Relaxed structures from a DFT study of interstitial O near the interface of amorphous Al2O3 on amorphous InGaZnO4

They can include metastable forms and reference structures, such as a clean host or a free molecule. Learned potentials proposed many of the starting structures, and made any amorphous part.

A periodic cell (Al52Ga20In20O159Zn20), relaxed in r2SCAN:
271
Lattice="11 0 0 0 11 0 0 0 25.6374" pbc="T T T"
O 7.591 9.485 0.223
O 0.3 9.928 0.233
Ga 8.31 3.763 0.319
In 2.583 3.961 0.494
Zn 6.979 0.264 0.688
Zn 3.571 0.558 0.685
O 5.723 7.186 0.657
Ga 5.707 5.306 1.09
O 8.983 5.345 1.082
In 3.594 7.519 1.084
O 1.407 7.732 1.13
In 9.433 9.103 1.053
O 5.876 3.244 1.183
In 10.969 6.152 1.174
O 3.852 5.393 1.32
O 3.103 2.221 1.635
O 9.092 2.684 1.624
Zn -0.001 2.899 1.64
O 3.384 9.814 1.578
O 0.425 0.98 1.739
Zn 1.502 9.667 1.821
O 0.947 4.474 2.182
O 5.867 0.32 2.352
O 8.822 10.628 2.44
O 9.665 7.549 2.53
Ga 5.852 2.147 2.594
O 6.415 5.565 2.881
Zn 8.461 5.827 2.941
Ga 10.391 0.314 3.098
O 4.32 7.699 3.094
Ga 2.88 2.041 3.431
Zn 8.903 2.895 3.538
O 0.435 9.738 3.47
In 4.329 9.882 3.469
O 1.09 6.719 3.684
O 7.201 2.126 3.856
O 4.624 2.714 3.893
Zn 5.016 4.718 4.002
Ga 1.362 4.877 3.974
Ga 10.772 7.988 3.952
O 2.97 0.363 4.113
In 7.406 10.943 4.124
O 9.367 4.595 4.253
Zn 2.899 7.135 4.285
In 6.059 7.333 4.328
O 1.667 3.011 4.365
O 6.082 9.383 4.409
O 10.143 1.48 4.498
O 3.23 5.202 4.588
O 7.958 6.951 5.047
Zn 1.668 10.19 4.978
O 3.005 8.829 5.167
O 8.816 10.092 5.421
Ga 5.718 2.438 5.511
O 6.185 4.245 5.58
Zn 0.177 2.925 5.675
O 10.732 8.155 5.743
O 6.447 0.831 5.876
O 0.866 4.922 5.89
In 8.333 5.063 5.973
O 5.06 6.831 6.149
In 2.812 4.1 6.411
In 9.837 0.488 6.525
O 4.142 2.381 6.616
In 8.753 8.33 6.643
Zn 0.32 6.558 6.719
O 0.989 10.835 6.667
In 3.865 8.269 7.005
Zn 2.744 0.931 7.097
O 9.797 2.608 7.055
O 1.545 2.582 7.207
Zn 5.716 5.395 7.357
O 9.465 6.358 7.387
O 4.141 10.379 7.36
O 1.719 7.683 7.661
In 6.308 10.845 7.662
O 7.522 4.505 7.817
O 7.058 8.858 7.816
Ga 0.818 9.337 7.799
O 8.342 0.524 8.046
O 4.01 4.557 8.108
O 10.045 9.439 8.188
In 8.103 2.606 8.499
O 6.076 1.918 8.633
Ga 4.391 2.688 8.564
In 0.249 3.041 8.787
Zn 8.708 5.604 9.039
O 3.302 1.151 9.129
O 4.2 8.318 9.112
O 5.905 6.122 9.24
O 1.896 9.743 9.337
Ga 3.851 10.194 9.27
O 10.917 1.169 9.63
In 6.327 8.143 9.635
O 9.473 3.839 9.678
Zn 1.983 7.663 9.673
In 9.376 10.808 9.76
O 5.678 10.413 9.862
O 1.692 3.849 10.04
Zn 1.612 0.502 10.112
Ga 4.493 5.288 10.071
O 8.245 7.039 10.337
O 4.527 3.414 10.363
Zn 6.161 1.291 10.53
O 8.113 1.432 10.535
O 0.302 6.837 10.539
O 3.055 6.408 10.685
Ga 2.932 2.958 11.194
Ga 9.803 7.673 11.165
O 10.015 9.531 11.274
In 1.189 5.224 11.595
O 2.239 1.348 11.706
In 9.189 2.76 11.671
O 3.404 9.381 11.718
Zn 7.216 5.954 11.758
Ga 4.2 7.482 11.822
O 5.271 5.842 11.858
O 5.887 8.445 11.914
O 5.232 1.215 12.195
Zn 5.097 10.309 12.199
O 0.011 3.368 12.349
O 8.159 4.433 12.382
O 2.795 4.159 12.57
O 10.166 0.839 12.831
Ga 0.923 1.489 12.947
O 9.328 7.615 12.99
Ga 10.536 9.906 13.086
O 7.952 7.216 13.261
O 0.704 8.344 13.326
Ga 2.428 9.116 13.274
Zn 4.336 4.882 13.386
O 3.407 7.396 13.452
O 0.457 5.559 13.552
Ga 5.914 2.001 13.667
Ga 6.589 8.395 13.741
O 7.781 2.117 13.756
O 1.349 10.724 13.797
O 5.868 3.813 13.944
Al 7.744 4 14.05
O 6.252 10.157 14.039
Al 0.055 3.954 14.139
O 0.979 2.467 14.427
Al 0.579 6.994 14.493
O 9.489 9.978 14.597
In 9.269 1.1 14.896
O 9.418 3.717 14.865
O 7.445 5.448 15.123
O 3.102 9.275 15.063
O 5.721 7.57 15.234
O 4.112 5.671 15.318
Al 3.635 7.499 15.288
O 5.296 1.429 15.357
O 1.948 6.752 15.566
O 10.22 7.19 15.586
Al 1.868 10.433 15.577
Al 6.161 10.901 15.649
Al 5.796 5.66 15.849
O 3.056 3.392 15.858
Al 2.429 5.058 16.046
Al 8.656 6.443 16.014
Al 9.822 8.919 15.965
Al 1.419 2.508 16.142
O 0.642 4.265 16.055
O 7.78 0.3 16.251
O 2.22 0.953 16.301
O 8.184 8.2 16.308
Al 4.575 2.729 16.424
O 0.449 9.629 16.354
O 10.527 1.863 16.543
Al 9.805 3.565 16.705
O 5.712 4.07 16.795
O 5.519 9.719 16.778
Al 6.524 8.198 16.923
O 8.063 2.799 17.25
O 8.937 5.142 17.212
O 3.903 7.655 17.255
O 6.617 6.37 17.386
Al 7.268 4.326 17.613
O 2.72 10.141 17.736
Al 7.867 1.143 17.805
O 2.476 5.231 17.819
Al 4.181 9.29 17.843
O 4.275 1.885 17.931
O 1.544 2.575 18.065
Al 0.966 9.571 18.078
Al 2.617 1.006 18.159
Al 2.72 6.873 18.347
O 10.322 3.514 18.518
Al 10.87 1.782 18.645
O 1.356 7.933 18.557
O 10.192 9.095 18.603
O 6.459 0.514 18.662
Al 1.153 4.305 18.66
O 6.757 8.496 18.7
O 0.857 0.204 18.826
O 9.3 0.816 18.78
O 0.116 5.741 18.936
Al 9.45 5.043 19.234
Al 7.2 6.781 19.15
O 7.465 4.725 19.333
O 8.934 6.827 19.347
Al 10.684 7.439 19.295
Al 5.094 1.492 19.489
O 4.555 9.322 19.631
Al 9.474 10.304 19.678
Al 6.377 9.954 19.798
O 3.315 0.871 19.914
O 3.464 6.728 19.944
O 1.903 4.231 20.343
O 5.949 6.379 20.35
O 0.453 1.92 20.449
O 5.98 2.786 20.458
O 7.984 10.173 20.524
Al 0.979 0.203 20.723
Al 4.849 7.753 20.748
Al 6.156 4.612 20.787
O 5.553 0.334 20.893
O 2.054 9.746 20.851
O 9.765 4.7 20.962
O 0.095 7.48 21.024
Al 3.751 10.443 20.966
Al 2.958 5.47 21.066
O 10.44 10.394 21.104
Al 1.314 2.994 21.483
O 6.208 8.761 21.461
O 4.387 4.571 21.639
Al 6.596 1.644 21.825
Al 0.057 5.78 21.822
Al 1.656 8.173 21.781
O 3.621 8.256 22.006
Al 7.591 9.607 22.15
O 1.833 6.285 22.153
O 8.263 2.335 22.255
O 7.187 4.853 22.303
Al 8.863 4.185 22.4
O 1.015 0.478 22.54
O 2.71 2.458 22.506
O 0.466 3.987 22.64
O 3.87 10.921 22.778
Al 4.157 3.372 22.925
Al 10.615 10.252 22.885
O 6.986 0.097 23.014
O 9.066 9.08 23.002
O 5.62 2.396 23.134
O 9.799 5.938 23.11
Al 2.483 0.86 23.317
O 0.775 8.866 23.282
O 5.031 6.442 23.594
Al 4.158 7.915 23.635
Al 6.585 5.763 23.711
Al 9.291 7.465 23.774
Al 5.355 10.832 23.759
Al 8.716 1.729 23.877
O 10.009 0.539 24.194
O 9.323 3.544 24.2
O 7.589 7.168 24.193
Al 0.108 3.956 24.331
O 5.375 9.123 24.257
O 4.077 3.488 24.692
O 2.843 8.05 24.765
O 2.164 0.555 24.979
Al 5.73 2.655 25.029
Al 1.06 8.402 25.016
O 6.707 4.61 25.094
O 5.215 0.821 25.24
O 7.52 1.96 25.189
O 1.008 5.167 25.216
O 10.281 7.675 25.236
Al 6.576 8.226 25.209
O 0.59 2.594 25.343
Al 0.457 0.761 25.508

A periodic cell (Al52Ga20In20O159Zn20, charge -1, net moment 1 μB), relaxed in r2SCAN:
271
Lattice="11 0 0 0 11 0 0 0 25.6374" pbc="T T T"
O 7.574 9.472 0.248
Ga 8.308 3.772 0.32
O 0.298 9.918 0.25
In 2.57 3.969 0.473
Zn 6.95 0.256 0.693
Zn 3.547 0.57 0.711
O 5.73 7.176 0.682
Ga 5.695 5.289 1.088
O 8.957 5.347 1.135
In 3.594 7.514 1.077
O 1.407 7.717 1.14
In 9.42 9.098 1.078
O 5.821 3.225 1.172
In 10.943 6.161 1.208
O 3.838 5.389 1.312
O 3.064 2.249 1.646
O 9.093 2.678 1.601
O 3.341 9.818 1.582
Zn 0.003 2.918 1.652
O 0.401 0.987 1.75
Zn 1.466 9.623 1.867
O 0.906 4.511 2.229
O 5.812 0.311 2.353
O 8.791 10.623 2.468
Ga 5.785 2.142 2.591
O 9.674 7.57 2.579
O 6.388 5.527 2.874
Zn 8.46 5.846 3.004
Ga 10.368 0.316 3.1
O 4.308 7.697 3.077
Ga 2.818 2.1 3.444
Zn 8.844 2.894 3.494
O 0.397 9.744 3.524
In 4.292 9.914 3.457
O 1.069 6.778 3.736
O 7.155 2.108 3.826
O 4.582 2.723 3.905
Zn 4.957 4.734 3.994
Ga 1.315 4.946 4.025
O 2.917 0.422 4.103
Ga 10.729 8.001 4.065
In 7.375 10.951 4.149
In 6.051 7.34 4.246
O 9.369 4.531 4.302
Zn 2.885 7.179 4.311
O 1.615 3.075 4.392
O 6.038 9.404 4.446
O 10.093 1.494 4.487
O 3.189 5.24 4.615
O 7.95 6.908 4.927
Zn 1.649 10.26 5.007
O 3.045 8.943 5.05
Ga 5.673 2.45 5.532
O 6.139 4.255 5.548
O 8.766 10.088 5.481
Zn 0.05 3.052 5.632
O 10.647 8.125 5.868
O 6.542 0.918 5.952
O 0.817 4.99 5.974
In 8.221 5.006 5.962
O 5.096 6.852 6.098
In 2.742 4.105 6.427
In 9.763 0.58 6.485
O 4.108 2.391 6.629
In 8.644 8.273 6.629
O 0.837 10.826 6.676
In 3.997 8.403 6.867
O 9.675 2.67 7.025
Zn 2.68 0.966 7.119
O 1.452 2.557 7.146
Zn 0.251 6.543 7.055
O 9.262 6.302 7.342
O 4.155 10.474 7.32
Zn 5.609 5.422 7.385
O 1.901 7.85 7.363
In 6.335 10.856 7.704
O 7.359 4.424 7.814
O 6.966 8.833 7.79
Ga 0.79 9.312 7.774
O 8.4 0.466 8.13
O 3.943 4.554 8.103
O 10.089 9.131 8.518
In 8.041 2.583 8.556
Ga 4.357 2.704 8.59
O 6.03 1.896 8.703
In 0.166 3.058 8.715
Zn 8.447 5.559 9.005
O 4.214 8.36 9.02
O 3.252 1.173 9.122
Ga 3.849 10.239 9.227
O 5.815 6.114 9.281
O 0.415 6.738 9.33
Zn 2.287 7.643 9.31
O 1.915 9.775 9.291
O 10.916 1.168 9.545
O 9.419 3.866 9.658
In 6.309 8.116 9.708
O 5.665 10.406 9.867
In 9.352 10.912 9.946
O 1.579 3.918 9.953
Zn 1.583 0.485 10.136
O 8.285 7.166 10.095
Ga 10.078 7.852 10.063
Ga 4.47 5.29 10.205
O 4.385 3.415 10.39
Zn 6.136 1.263 10.602
O 8.091 1.533 10.592
O 2.94 6.486 10.684
Ga 2.723 3.049 11.151
In 0.947 5.559 11.181
O 9.913 9.41 11.211
O 2.105 1.439 11.709
In 9.273 2.897 11.701
O 10.396 6.915 11.769
O 3.352 9.376 11.83
O 5.814 8.35 11.941
O 5.021 5.794 11.965
Zn 8.508 6.256 11.963
Ga 4.073 7.478 11.956
O 5.243 1.189 12.267
O 10.924 4.065 12.274
Zn 5.033 10.275 12.348
O 8.07 4.485 12.356
O 2.741 4.353 12.468
O 10.175 1.238 12.755
Ga 9.966 8.655 12.939
Ga 0.981 1.254 13.141
O 8.309 7.732 13.231
Ga 2.366 9.156 13.406
Zn 4.264 4.855 13.486
O 3.284 7.409 13.59
O 0.718 8.238 13.589
Ga 5.934 2.031 13.71
Ga 6.667 8.341 13.705
O 7.792 2.2 13.841
O 5.839 3.835 13.987
Al 0.118 4.062 14.02
Al 7.752 4.066 14.05
O 6.247 10.117 14.024
O 1.548 10.762 13.991
O 1.047 2.609 14.341
O 1.231 5.359 14.353
O 9.568 9.844 14.389
In 9.291 0.949 14.722
O 9.511 3.969 14.815
Al 0.832 6.979 14.816
O 7.441 5.551 15.045
O 5.748 7.588 15.227
O 3.21 9.304 15.163
O 4.106 5.695 15.326
O 5.313 1.422 15.386
Al 3.737 7.558 15.389
O 10.234 7.149 15.531
Al 6.179 10.882 15.623
Al 1.955 10.404 15.747
O 3.034 3.391 15.841
Al 5.808 5.67 15.848
Al 9.836 8.918 15.868
Al 2.37 5.069 15.981
Al 8.673 6.419 16.033
O 2.075 6.971 16.041
Al 1.364 2.49 16.138
O 7.838 0.214 16.186
O 10.481 1.83 16.311
O 8.23 8.193 16.33
O 2.226 0.985 16.355
Al 4.553 2.738 16.43
O 0.419 9.627 16.402
O 0.625 4.166 16.52
Al 9.81 3.517 16.674
O 5.723 4.074 16.779
O 5.561 9.747 16.802
Al 6.543 8.202 16.935
O 8.044 2.743 17.179
O 8.904 5.089 17.207
O 4.099 7.67 17.326
O 6.652 6.373 17.373
Al 7.272 4.258 17.62
Al 7.917 1.086 17.739
O 2.697 10.115 17.707
O 2.58 5.177 17.806
O 4.275 1.897 17.947
Al 4.209 9.325 17.853
Al 0.922 9.53 18.134
Al 2.607 1.014 18.197
O 1.49 2.479 18.155
Al 2.731 6.867 18.203
Al 1.127 4.294 18.448
O 10.206 3.405 18.559
O 1.371 7.909 18.603
O 6.501 0.512 18.653
O 6.791 8.494 18.718
O 10.194 9.044 18.686
O 9.327 0.762 18.761
Al 10.876 1.767 18.82
O 0.853 0.152 18.914
O 0.083 5.695 18.868
Al 7.206 6.762 19.138
Al 9.444 4.979 19.234
O 7.446 4.675 19.334
Al 10.687 7.38 19.303
O 8.931 6.768 19.369
Al 5.122 1.48 19.479
O 4.569 9.341 19.634
Al 9.479 10.27 19.709
Al 6.398 9.948 19.8
O 3.339 0.845 19.917
O 3.461 6.741 19.878
O 1.854 4.228 20.278
O 5.954 6.366 20.341
O 5.977 2.769 20.471
O 0.429 1.865 20.568
O 7.986 10.18 20.557
Al 4.834 7.734 20.705
Al 0.974 0.145 20.794
Al 6.145 4.599 20.772
O 5.572 0.325 20.895
O 2.071 9.716 20.891
O 9.769 4.669 20.978
Al 2.941 5.457 20.957
O 0.091 7.426 21.035
Al 3.766 10.431 20.974
O 10.425 10.358 21.154
Al 1.329 3.025 21.457
O 6.202 8.744 21.464
O 4.366 4.564 21.599
Al 6.587 1.631 21.831
Al 0.073 5.741 21.829
Al 1.664 8.121 21.776
O 3.635 8.212 22.003
O 1.86 6.249 22.124
Al 7.577 9.589 22.165
O 8.254 2.315 22.27
O 7.177 4.837 22.304
Al 8.847 4.158 22.397
O 2.704 2.433 22.486
O 1.018 0.391 22.61
O 0.494 3.985 22.655
O 3.874 10.908 22.788
Al 4.142 3.376 22.898
Al 10.603 10.206 22.926
O 6.976 0.081 23.039
O 9.046 9.059 23.036
O 5.608 2.398 23.134
O 9.817 5.911 23.135
Al 2.486 0.851 23.331
O 0.748 8.792 23.296
O 5.026 6.402 23.646
Al 4.158 7.878 23.63
Al 6.587 5.742 23.716
Al 9.299 7.44 23.788
Al 5.347 10.803 23.775
Al 8.699 1.707 23.894
O 9.992 0.524 24.226
O 9.311 3.532 24.207
O 7.592 7.141 24.207
Al 0.093 3.965 24.334
O 5.372 9.093 24.265
O 4.055 3.483 24.672
O 2.843 8.037 24.767
O 2.161 0.576 25
Al 5.707 2.64 25.02
Al 1.057 8.379 25.031
O 6.71 4.595 25.106
O 5.191 0.806 25.246
O 7.497 1.946 25.198
O 0.981 5.172 25.241
Al 6.577 8.203 25.217
O 10.261 7.664 25.271
O 0.578 2.603 25.355
Al 0.448 0.761 25.518

A periodic cell (Al52Ga20In20O159Zn20, charge +1, net moment 1 μB), relaxed in r2SCAN:
271
Lattice="11 0 0 0 11 0 0 0 25.6374" pbc="T T T"
O 7.574 9.485 0.231
Ga 8.309 3.759 0.312
O 0.286 9.93 0.26
In 2.58 3.952 0.506
Zn 6.962 0.259 0.699
Zn 3.558 0.546 0.695
O 5.712 7.19 0.673
In 9.415 9.102 1.046
Ga 5.7 5.303 1.077
O 8.98 5.336 1.091
In 3.586 7.515 1.09
O 5.853 3.238 1.179
In 10.957 6.154 1.171
O 1.401 7.731 1.156
O 3.847 5.386 1.338
O 9.097 2.668 1.604
Zn 10.999 2.912 1.647
O 3.345 9.836 1.632
O 3.102 2.205 1.665
O 0.426 0.989 1.753
Zn 1.47 9.653 1.853
O 0.94 4.489 2.188
O 5.833 0.299 2.374
O 8.786 10.631 2.439
O 9.641 7.561 2.535
Ga 5.785 2.133 2.575
O 6.399 5.561 2.868
Zn 8.45 5.834 2.937
Ga 10.359 0.323 3.073
O 4.289 7.708 3.098
Ga 2.842 2.027 3.455
Zn 8.853 2.897 3.494
O 0.39 9.75 3.498
In 4.256 9.892 3.526
O 1.033 6.725 3.738
O 7.151 2.134 3.829
O 4.592 2.706 3.9
Zn 4.973 4.715 3.952
Ga 1.329 4.882 3.98
Ga 10.724 8.005 3.971
In 7.36 10.933 4.101
O 2.916 0.39 4.249
O 9.38 4.568 4.235
Zn 2.86 7.129 4.266
In 6.031 7.334 4.276
O 1.628 3.019 4.361
O 10.1 1.487 4.474
O 6.018 9.397 4.478
O 3.202 5.202 4.579
O 7.934 6.914 4.97
Zn 1.573 10.182 5.046
O 2.938 8.838 5.135
O 8.761 10.061 5.425
Ga 5.75 2.454 5.478
O 6.171 4.272 5.534
Zn 0.143 2.952 5.654
O 10.669 8.177 5.777
O 6.596 0.911 5.922
O 0.861 4.913 5.92
In 8.294 5.009 5.923
O 5.055 6.83 6.111
In 9.758 0.542 6.432
In 2.807 4.083 6.394
O 4.174 2.387 6.589
In 8.662 8.249 6.552
Zn 0.304 6.562 6.704
O 0.801 10.761 6.739
In 3.866 8.281 6.932
Zn 2.775 0.93 7.013
O 9.775 2.611 7.037
O 1.542 2.526 7.16
Zn 5.693 5.38 7.311
O 9.423 6.317 7.312
O 4.152 10.393 7.274
O 1.73 7.699 7.609
In 6.349 10.846 7.642
O 7.037 8.846 7.741
O 7.494 4.428 7.77
Ga 0.776 9.302 7.896
O 8.447 0.414 8.102
O 4.007 4.542 8.099
In 8.123 2.556 8.485
Ga 4.406 2.679 8.53
O 6.1 1.903 8.604
O 10.111 9.041 8.691
In 0.273 3.005 8.764
Zn 8.671 5.518 8.95
O 4.195 8.32 9.047
O 3.317 1.153 9.065
O 5.929 6.107 9.184
Ga 3.865 10.217 9.173
O 1.943 9.761 9.342
O 10.957 1.141 9.635
O 9.495 3.812 9.648
Zn 2.16 7.628 9.575
In 6.349 8.134 9.567
O 5.665 10.438 9.798
In 9.384 10.868 9.92
O 1.709 3.834 10.024
Zn 1.681 0.538 10.1
Ga 4.562 5.252 10.071
O 8.325 7.055 10.124
O 4.553 3.379 10.348
O 0.434 6.841 10.34
Ga 9.978 7.909 10.277
Zn 6.127 1.34 10.504
O 8.093 1.471 10.535
O 3.119 6.39 10.707
Ga 2.956 3.001 11.22
O 9.864 9.426 11.368
In 1.144 5.227 11.527
Zn 7.294 5.988 11.603
O 2.289 1.371 11.713
In 9.176 2.793 11.679
Ga 4.267 7.486 11.735
O 5.953 8.427 11.725
O 5.359 5.807 11.796
O 3.418 9.325 11.753
Zn 5.164 10.301 12.111
O 5.261 1.211 12.184
O 0.023 3.361 12.322
O 8.153 4.466 12.356
O 2.821 4.248 12.558
O 10.212 0.8 12.734
O 8.461 7.194 12.783
Ga 0.934 1.51 12.921
Ga 10.592 9.901 13.056
O 0.802 8.347 13.262
Ga 2.46 9.279 13.298
Zn 4.419 4.902 13.384
O 0.375 5.588 13.448
O 4.192 7.557 13.572
Ga 5.951 1.983 13.664
O 7.83 2.122 13.702
O 7.931 7.926 13.736
Ga 6.025 8.283 13.784
O 1.372 10.756 13.841
O 5.903 3.793 13.94
Al 7.745 4.05 14.034
Al 0.054 3.982 14.124
O 6 10.101 14.05
O 0.97 2.48 14.402
Al 0.606 6.995 14.407
O 9.56 9.995 14.567
O 9.408 3.756 14.847
In 9.276 1.096 14.877
O 7.443 5.551 15.063
O 3.06 9.22 15.073
O 5.316 1.446 15.356
O 4.162 5.653 15.355
O 2.021 6.714 15.377
O 10.203 7.211 15.425
Al 3.704 7.489 15.387
O 5.743 7.571 15.524
Al 6.108 10.877 15.645
Al 1.883 10.406 15.685
O 3.074 3.384 15.847
Al 5.833 5.702 15.943
Al 9.835 8.919 15.924
O 0.662 4.295 15.988
Al 2.461 5.049 16.016
Al 8.678 6.464 16.02
Al 1.423 2.522 16.119
O 7.756 0.289 16.208
O 2.219 0.97 16.302
Al 4.603 2.745 16.425
O 0.433 9.604 16.398
O 10.526 1.881 16.508
O 8.288 8.201 16.476
Al 9.791 3.569 16.694
O 5.755 4.077 16.813
O 5.531 9.735 16.858
Al 6.607 8.231 17.027
O 8.073 2.798 17.247
O 8.954 5.147 17.195
O 3.834 7.658 17.297
O 6.685 6.339 17.481
Al 7.295 4.331 17.665
O 2.698 10.133 17.685
Al 7.867 1.131 17.78
O 2.446 5.251 17.789
O 4.285 1.897 17.928
Al 4.164 9.286 17.876
O 1.541 2.591 18.051
Al 0.939 9.564 18.133
Al 2.619 1.026 18.155
Al 2.699 6.859 18.402
O 10.328 3.521 18.508
O 1.351 7.93 18.602
O 6.477 0.523 18.68
Al 10.874 1.788 18.652
Al 1.162 4.307 18.675
O 10.21 9.098 18.702
O 0.874 0.219 18.833
O 9.308 0.807 18.756
O 6.778 8.491 18.787
O 0.131 5.741 18.979
Al 7.229 6.769 19.218
Al 9.472 5.029 19.284
O 7.511 4.693 19.387
O 8.956 6.807 19.415
Al 10.685 7.44 19.358
Al 5.101 1.494 19.49
O 4.545 9.317 19.651
Al 9.459 10.324 19.712
Al 6.374 9.967 19.836
O 3.324 0.862 19.897
O 3.48 6.708 19.97
O 1.929 4.226 20.349
O 5.962 6.364 20.392
O 0.456 1.933 20.451
O 5.975 2.781 20.474
O 7.975 10.211 20.566
Al 0.973 0.214 20.739
Al 6.165 4.597 20.817
Al 4.859 7.747 20.774
O 5.544 0.334 20.906
O 2.045 9.753 20.865
O 9.797 4.672 21.001
Al 3.745 10.448 20.977
Al 2.971 5.461 21.101
O 0.1 7.474 21.081
O 10.429 10.425 21.132
Al 1.325 2.994 21.492
O 6.208 8.766 21.49
O 4.4 4.566 21.671
Al 6.595 1.636 21.836
Al 1.661 8.177 21.811
Al 0.076 5.769 21.867
O 3.618 8.258 22.02
O 1.85 6.283 22.183
Al 7.592 9.609 22.18
O 8.26 2.326 22.268
O 7.194 4.843 22.328
Al 8.863 4.169 22.42
O 2.721 2.445 22.505
O 1.01 0.495 22.554
O 0.507 3.991 22.665
O 3.865 10.917 22.79
Al 4.158 3.36 22.939
Al 10.616 10.26 22.904
O 6.985 0.098 23.04
O 9.072 9.079 23.021
O 9.805 5.923 23.142
O 5.618 2.382 23.15
Al 2.482 0.858 23.33
O 0.784 8.884 23.306
O 5.032 6.45 23.617
Al 6.585 5.766 23.721
Al 4.151 7.919 23.651
Al 9.292 7.459 23.783
Al 5.348 10.831 23.772
Al 8.706 1.713 23.888
O 10.008 0.538 24.218
O 9.332 3.529 24.21
O 7.588 7.17 24.206
Al 0.115 3.955 24.345
O 5.364 9.126 24.273
O 4.07 3.478 24.704
O 2.838 8.057 24.788
O 2.157 0.543 24.991
Al 5.722 2.642 25.037
Al 1.056 8.411 25.036
O 6.707 4.615 25.107
O 7.51 1.958 25.198
O 1.01 5.169 25.23
O 10.282 7.675 25.247
Al 6.564 8.223 25.215
O 5.206 0.813 25.261
O 0.608 2.597 25.36
Al 0.454 0.763 25.521
